Relaxed surfaces of CuY3SiS7 (P63)

Miller indices refer to the conventional cell with roughly a = 9.8 Å, c = 5.7 Å. A slab's termination, or an adsorbate's site, needn't be the most stable one. Unless it was free, the lattice is the bulk crystal's, which may come from another functional.

A (10-10) slab (4 Cu, 28 S, 4 Si and 12 Y atoms), relaxed in r2SCAN:
48
Lattice="5.7039 0 0 0 9.887 0 0 0 32.019" pbc="T T F"
S 2.151 1.592 7.658
S 2.164 7.993 8.121
Si 1.411 0.007 8.798
Y 1.043 5.609 8.975
S 5.019 9.854 8.977
S 3.769 5.216 9.289
Y 3.682 2.32 9.759
S 0.757 3.251 10.3
Y 3.764 7.9 10.538
S 2.226 0.233 10.822
S 0.8 7.02 11.059
Cu 3.609 4.923 11.547
Cu 0.684 4.909 11.775
S 3.611 2.871 12.474
S 5.129 9.551 12.674
Y 0.916 2.006 12.789
S 3.634 6.613 13.036
Y 0.96 7.329 13.76
S 0.777 4.563 13.952
S 2.186 9.881 14.607
Si 4.285 9.878 14.595
Y 3.764 4.424 14.744
S 5.139 1.82 15.275
S 5.14 8.355 15.834
S 2.288 6.475 16.185
S 2.287 3.124 16.744
Y 0.912 0.52 17.275
S 5.038 4.95 17.412
Si 1.433 4.953 17.424
S 3.629 0.38 18.067
Y 3.812 7.501 18.259
S 0.782 8.217 18.983
Y 3.768 2.938 19.23
S 2.277 5.28 19.345
S 0.759 2.073 19.545
Cu 3.536 0.034 20.244
Cu 0.757 0.021 20.472
S 3.652 7.811 20.96
S 5.078 4.71 21.197
Y 0.912 6.931 21.481
S 3.609 1.692 21.719
Y 0.83 2.624 22.26
S 0.917 9.614 22.73
S 2.167 4.977 23.042
Y 3.895 9.221 23.044
Si 4.263 4.937 23.221
S 5.016 6.838 23.898
S 5.003 3.352 24.361

A (20-21) slab (6 Cu, 42 S, 6 Si and 18 Y atoms), relaxed in r2SCAN with the first 26 atoms held:
72
Lattice="9.887 0 0 4.9435 14.2636 0 0 0 25.6164" pbc="T T F"
S 2.873 0.515 11.074
S 8.154 11.179 11.118
S 4.943 9.158 11.432
S 4.606 3.631 11.674
S 5.239 12.677 11.652
Cu 9.887 14.224 11.665
S 9.591 1.797 11.896
Y 7.348 3.617 11.965
S 9.887 5.164 12.002
Y 2.048 3.107 12.645
Y 10.378 10.308 12.552
Si 4.943 10.838 12.693
Y 12.782 13.763 12.7
Y 4.453 6.561 12.793
S 8.358 8.256 12.792
S 11.712 7.948 13.202
Si 9.887 6.844 13.263
Cu 4.943 2.241 13.377
Y 7.482 13.252 13.38
S 10.225 12.977 13.475
S 13.006 11.088 13.77
S 6.676 5.428 14.03
S 7.014 1.829 14.075
S 6.473 10.78 14.179
S 3.211 1.477 14.542
S 2.873 5.077 14.498
S 7.387 10.53 7.827
S 4.95 4.258 8.036
S 4.142 11.399 8.045
S 5.311 7.838 8.114
Cu 9.342 9.812 8.194
S 9.621 13.662 8.219
S 9.804 0.436 8.564
Y 12.316 13.261 8.756
S 10.419 8.227 9.121
S 8.501 3.691 9.246
Si 5.01 6.003 9.153
Y 6.788 12.683 9.234
Y 13.079 9.26 9.265
Y 4.432 1.961 9.464
S 1.862 3.206 9.527
Y 10.515 5.58 9.489
Si 9.877 2.165 9.781
Cu 9.749 12.017 9.762
Y 7.297 8.781 9.956
S 3.165 6.458 10.253
S 6.699 0.919 10.63
S 11.789 11.399 10.581
S 6.557 6.162 10.66
S 4.967 13.804 15.01
Cu 4.946 4.509 15.14
S 10.094 3.05 15.179
S 9.545 6.37 15.311
S 4.556 8.124 15.256
S 10.014 9.697 15.678
Y 12.009 7.328 15.947
Y 7.22 8.16 15.878
Y 5.641 0.639 15.997
Y 4.663 11.129 16.132
Y 7.654 4.047 16.195
Si 9.874 1.252 16.375
Si 10.173 11.619 16.403
S 8.623 12.92 16.524
Y 2.544 3.435 16.686
S 5.175 3.114 16.915
S 11.972 12.405 16.97
Cu 4.806 6.491 17.088
S 8.002 1.503 17.348
S 6.43 10.05 17.515
S 6.963 6.208 17.586
S 1.506 1.244 17.795
S 2.801 5.839 17.903

A (10-11) slab (6 Cu, 42 S, 6 Si and 18 Y atoms), relaxed in r2SCAN with the first 32 atoms held:
72
Lattice="9.887 0 0 4.9435 10.2883 0 0 0 30.0064" pbc="T T F"
Y 2.895 5.918 12.391
S 4.648 8.353 12.397
S 3.119 3.04 12.51
S 6.473 2.613 12.793
S 9.549 10.156 12.798
S 10.225 4.919 12.86
Y 7.482 5.211 12.862
Y 12.292 10.046 13.068
Y 6.992 9.339 13.539
S 9.887 1.204 13.618
Cu 9.887 8.279 13.942
S 4.943 5.161 14.409
S 11.958 7.658 14.462
Y 4.453 2.258 14.829
S 8.154 7.171 14.787
Si 9.887 2.369 15.366
S 8.358 3.857 15.392
S 6.676 0.778 15.618
S 1.825 3.431 15.676
Y 10.378 5.872 15.849
S 5.239 8.406 15.788
S 2.873 0.291 15.943
Si 4.943 6.326 16.158
Cu 9.887 9.86 16.316
S 9.591 1.227 17.144
Y 12.782 9.08 17.138
S 3.119 6.202 17.257
S 4.606 3.03 17.545
S 6.473 5.776 17.54
S 10.225 8.082 17.607
Y 7.482 8.373 17.609
Y 7.348 2.92 17.815
S 4.927 5.521 7.349
S 9.251 7.404 8.235
Y 12.885 6.607 8.522
S 5.033 8.366 8.888
Y 6.855 6.209 8.979
Cu 9.882 5.536 9.305
S 4.934 1.723 9.662
S 11.853 4.58 9.749
Y 9.268 9.335 10.141
S 8.248 4.216 10.175
S 8.408 0.749 10.622
Si 4.933 9.545 10.61
S 1.824 0.328 10.853
S 11.614 8.015 10.941
S 5.171 5.13 11.042
Y 10.351 2.823 11.089
Si 4.921 2.973 11.289
S 7.744 7.495 11.471
Cu 9.877 6.776 11.637
Y 2.054 2.276 18.145
S 9.879 4.472 18.411
Cu 4.902 1.161 18.662
S 6.952 0.515 19.181
Y 4.469 5.393 19.439
Si 10.053 6.281 19.413
S 4.918 8.341 19.415
S 3.157 0.061 19.452
S 8.407 7.138 20.297
S 6.649 3.922 20.471
S 11.766 6.732 20.479
S 2.829 3.512 20.596
Y 10.397 9.101 20.607
S 9.962 1.34 20.653
Cu 4.851 2.79 21.115
Si 4.824 9.489 21.226
Y 7.48 1.646 21.549
Y 2.497 1.122 21.772
S 12.849 9.38 22.262
S 5.06 0.945 22.433
S 6.374 9.137 22.587

A (10-12) slab (8 Cu, 56 S, 8 Si and 24 Y atoms), relaxed in r2SCAN with the first 42 atoms held:
96
Lattice="9.887 0 0 0 18.0497 0 0 0 25.7338" pbc="T T F"
S 9.549 5.028 10.828
Y 2.405 4.851 11.059
S 6.676 13.289 11.082
S 4.943 17.835 11.069
Y 6.992 4.045 11.328
S 2.873 12.734 11.267
Si 0 14.89 11.258
Cu 0 2.917 11.438
S 8.062 8.164 11.383
Cu 4.943 11.941 11.438
S 1.529 7.679 11.545
S 8.358 16.319 11.674
S 2.071 2.18 11.776
S 1.825 15.833 11.835
S 8.154 1.625 11.961
S 4.943 6.102 11.971
Y 7.839 10.973 12.026
S 5.281 9.886 12.216
Y 2.539 10.166 12.295
Y 0.491 0.093 12.644
S 9.591 13.32 12.672
Si 4.943 0.449 13.062
S 5.239 2.554 13.252
Y 9.396 6.801 13.416
S 4.606 14.954 13.534
S 1.733 5.165 13.788
S 0 9.711 13.774
Y 7.348 14.777 13.765
S 7.816 4.61 13.973
Si 4.943 6.766 13.963
Y 2.048 13.971 14.034
S 3.119 0.041 14.089
Cu 0 3.818 14.144
Cu 4.943 12.843 14.144
S 6.473 17.605 14.251
S 3.414 8.195 14.379
S 6.768 7.709 14.541
S 7.014 12.106 14.482
Y 2.895 2.849 14.732
S 3.211 11.551 14.667
S 0 16.028 14.676
S 0.338 1.762 14.921
S 5.138 0.884 7.559
Si 4.964 16.976 7.989
S 4.423 13.228 8.145
S 1.684 3.431 8.285
Y 9.374 4.939 8.294
S 9.868 7.642 8.281
S 6.739 15.978 8.345
S 3.128 16.318 8.53
S 7.814 2.823 8.621
Y 7.071 13.102 8.598
Cu 0.006 2.065 8.742
S 6.756 6.143 8.668
Cu 4.916 11.133 8.688
S 3.366 6.494 8.779
Si 4.924 5.242 8.862
S 7.015 10.477 8.865
Y 2.08 12.066 8.951
S 3.284 9.771 9.239
S 9.819 14.035 9.235
S 0.383 0.014 9.436
Y 2.798 1.142 9.351
Y 7.649 0.334 9.705
S 4.706 3.447 9.847
Y 5.528 8.446 9.976
Si 9.88 8.407 10.215
S 0.234 10.556 10.394
Y 4.362 14.941 10.794
S 4.689 5.13 15.316
Y 7.131 2.011 15.383
Y 5.425 9.765 15.89
Si 0.004 10.274 15.892
S 0.257 12.417 15.889
Y 4.449 16.978 16.141
S 9.632 6.848 16.191
Y 2.566 6.607 16.446
S 6.562 15.163 16.396
S 2.905 14.639 16.548
S 4.808 1.59 16.598
Y 7.043 5.997 16.576
Cu 4.918 13.782 16.812
Cu 9.878 4.772 16.906
Si 9.817 16.544 16.873
S 8.095 10.053 17.01
S 1.65 9.543 17.067
Y 7.761 12.897 17.093
S 8.294 0.003 17.246
S 2.04 3.979 17.248
Y 2.59 12.111 17.223
S 1.741 17.614 17.427
Y 0.326 1.858 17.535
S 8.049 3.609 17.478
S 4.983 7.667 17.537
S 5.197 11.795 17.785
S 9.506 14.849 18.097
